Relaxed structures: I4/m Zr5Te4(110) on I4/mcm Co2B(101)

2 cells of Zr5Te4(110) on 4 of Co2B(101), with [001] along [13-1]; the film is strained by +4.8% and +3.0% in the plane and −2.5% along its normal. The learned potential PET-MAD placed the film on the substrate, for up to three pairs of terminations. DFT then relaxed up to 6 Å on each side of the interface, with the rest of the substrate held and the rest of the film rigid, and the same atoms of each slab alone.

The interface (28 B, 56 Co, 16 Te and 20 Zr atoms), relaxed in r2SCAN+rVV10:
120
Lattice="-1.8596 7.8363 0 -8.1425 0 0 0 0 38.4" pbc="T T F"
Co -6.062 3.617 6.998
Co -1.991 3.617 6.998
Co -9.028 7.536 6.998
Co -4.956 7.536 6.998
B -6.132 1.522 7.26
B -2.06 1.522 7.26
B -9.097 5.44 7.26
B -5.026 5.44 7.26
Co -8.167 2.024 7.522
Co -4.096 2.024 7.522
Co -7.061 5.943 7.522
Co -2.99 5.943 7.522
Co -5.202 0.182 8.604
Co -1.131 0.182 8.604
Co -8.167 4.101 8.604
Co -4.096 4.101 8.604
B -7.237 0.685 8.866
B -3.166 0.685 8.866
B -6.132 4.603 8.866
B -2.06 4.603 8.866
Co -6.201 2.508 9.128
Co -2.13 2.508 9.128
Co -9.166 6.426 9.128
Co -5.095 6.426 9.128
Co -8.274 1.944 10.21
Co -4.203 1.944 10.21
Co -7.168 5.862 10.21
Co -3.097 5.862 10.21
B -7.237 3.766 10.472
B -3.166 3.766 10.472
B -6.132 7.684 10.472
B -2.06 7.684 10.472
Co -6.308 0.351 10.734
Co -2.236 0.351 10.734
Co -5.202 4.269 10.734
Co -1.131 4.269 10.734
Co -6.308 2.427 11.816
Co -2.236 2.427 11.816
Co -9.273 6.345 11.816
Co -5.202 6.345 11.816
B -8.343 2.929 12.078
B -4.272 2.929 12.078
B -7.237 6.847 12.078
B -3.166 6.847 12.078
Co -4.341 0.834 12.339
Co -0.27 0.834 12.339
Co -7.307 4.752 12.339
Co -3.236 4.752 12.339
Co -6.405 0.263 13.426
Co -2.344 0.25 13.429
Co -5.309 4.178 13.444
Co -1.236 4.187 13.418
B -5.379 2.088 13.687
B -1.315 2.088 13.673
B -8.334 6.01 13.682
B -4.266 6.014 13.669
Co -7.413 2.583 13.94
Co -3.356 2.582 13.928
Co -2.231 6.485 13.95
Co -6.299 6.49 13.953
Co -4.451 0.725 15.018
Co -0.37 0.726 14.966
Co -7.432 4.653 15.017
Co -3.382 4.665 15.022
B -2.411 1.238 15.3
B -6.497 1.23 15.368
B -5.415 5.149 15.377
B -1.339 5.156 15.361
Co -1.385 3.068 15.52
Co -5.481 3.041 15.592
Co -8.404 6.968 15.552
Co -4.307 6.959 15.585
Co -3.472 2.501 16.557
B -7.566 0.436 16.702
Co -7.533 2.509 16.682
Co -6.381 6.443 16.696
Co -2.342 6.435 16.719
B -3.421 0.465 16.809
B -2.45 4.316 16.758
B -6.472 4.372 16.777
Co -1.44 0.971 17.08
Co -8.524 4.735 17.144
Co -5.476 0.865 17.16
Co -4.468 4.78 17.212
Zr -4.199 7.034 18.711
Zr -2.919 3.264 18.954
Te -8.457 1.818 19.135
Te -9.469 5.936 19.14
Te -4.702 0.795 19.84
Te -5.504 4.609 19.764
Zr -8.166 4.029 21.019
Zr -7.259 0.084 21.145
Zr -2.124 1.339 21.46
Zr -3.059 5.32 21.468
Zr -5.983 6.596 21.892
Zr -5.071 2.767 21.964
Te -7.747 2.064 23.187
Te -8.659 5.908 23.197
Zr -2.139 3.465 23.799
Zr -3.068 7.383 23.799
Te -3.822 0.985 23.975
Te -4.752 4.903 23.975
Te -9.025 3.739 26.444
Te -9.954 7.657 26.444
Zr -2.564 1.267 26.615
Zr -3.494 5.185 26.615
Te -5.132 2.72 27.259
Te -6.062 6.638 27.259
Zr -7.785 1.976 28.453
Zr -8.715 5.894 28.453
Zr -2.587 3.337 28.872
Zr -3.517 7.256 28.872
Zr -4.588 0.778 29.429
Zr -5.518 4.696 29.429
Te -7.237 0.038 30.615
Te -8.166 3.956 30.615
Zr -1.659 1.488 30.988
Zr -2.589 5.406 30.988
Te -4.203 2.943 31.432
Te -5.133 6.862 31.432

The strained slab of I4/m Zr5Te4(110) alone (16 Te and 20 Zr atoms), relaxed in r2SCAN+rVV10:
36
Lattice="-1.8596 7.8363 0 -8.1425 0 0 0 0 25.6" pbc="T T F"
Te -0.446 1.75 6.576
Te -1.374 5.669 6.577
Zr -3.007 3.207 7.016
Zr -3.937 7.121 7.016
Te -4.615 0.734 7.396
Te -5.546 4.652 7.397
Zr -7.229 0.014 8.569
Zr -8.16 3.932 8.569
Zr -2.113 1.349 9.121
Zr -3.042 5.268 9.121
Zr -5.092 2.687 9.552
Zr -6.021 6.607 9.552
Te -7.727 1.97 10.715
Te -8.656 5.888 10.715
Zr -2.151 3.412 11.401
Zr -3.081 7.33 11.401
Te -3.835 0.932 11.577
Te -4.764 4.85 11.577
Te -0.895 3.686 14.046
Te -1.825 7.604 14.046
Zr -2.577 1.214 14.217
Zr -3.506 5.132 14.217
Te -5.145 2.667 14.861
Te -6.075 6.585 14.861
Zr -7.798 1.923 16.054
Zr -8.728 5.841 16.054
Zr -2.6 3.284 16.474
Zr -3.53 7.203 16.474
Zr -4.601 0.725 17.031
Zr -5.531 4.643 17.031
Te -8.179 3.903 18.216
Te -9.109 7.821 18.216
Zr -1.672 1.435 18.589
Zr -2.602 5.353 18.589
Te -4.216 2.89 19.033
Te -5.146 6.809 19.033
